Relaxed crystal structures

Ta6V7 (R-3m), relaxed in r2SCAN:
{"group": "R-3m", "cell": {"a": 5.014, "c": 27.91}, "sites": [["Ta", "6c", 0, 0, 0.1672], ["Ta", "6c", 0, 0, 0.3513], ["Ta", "6c", 0, 0, 0.4543], ["V", "3a", 0, 0, 0], ["V", "18h", 0.1657, 0.8343, 0.7408]]}

Ta6V7 (R-3m), relaxed in BEEF-vdW:
{"group": "R-3m", "cell": {"a": 5.034, "c": 28.106}, "sites": [["Ta", "6c", 0, 0, 0.1672], ["Ta", "6c", 0, 0, 0.351], ["Ta", "6c", 0, 0, 0.4539], ["V", "3a", 0, 0, 0], ["V", "18h", 0.1655, 0.8345, 0.7409]]}
